Relaxed crystal structures

ThSe (Pm-3m), relaxed in r2SCAN:
{"group": "Pm-3m", "cell": {"a": 3.664}, "sites": [["Th", "1a", 0, 0, 0], ["Se", "1b", 0.5, 0.5, 0.5]]}

Th2SeS (R-3m), relaxed in r2SCAN:
{"group": "R-3m", "cell": {"a": 4.078, "c": 20.7}, "sites": [["Th", "6c", 0, 0, 0.2562], ["S", "3a", 0, 0, 0], ["Se", "3b", 0, 0, 0.5]]}

Th3ZrS4 (Cmmm), relaxed in r2SCAN:
{"group": "Cmmm", "cell": {"a": 7.931, "b": 11.179, "c": 3.974}, "sites": [["Zr", "2a", 0, 0, 0], ["Th", "2b", 0.5, 0, 0], ["Th", "4f", 0.25, 0.25, 0.5], ["S", "4i", 0, 0.2401, 0], ["S", "4h", 0.231, 0, 0.5]]}

LaTh2Se4 (Cmmm), relaxed in r2SCAN:
{"group": "Cmmm", "cell": {"a": 8.312, "b": 11.7, "c": 4.258}, "sites": [["La", "2a", 0, 0, 0], ["Th", "4f", 0.25, 0.25, 0.5], ["Se", "4i", 0, 0.2635, 0], ["Se", "4h", 0.2585, 0, 0.5]]}
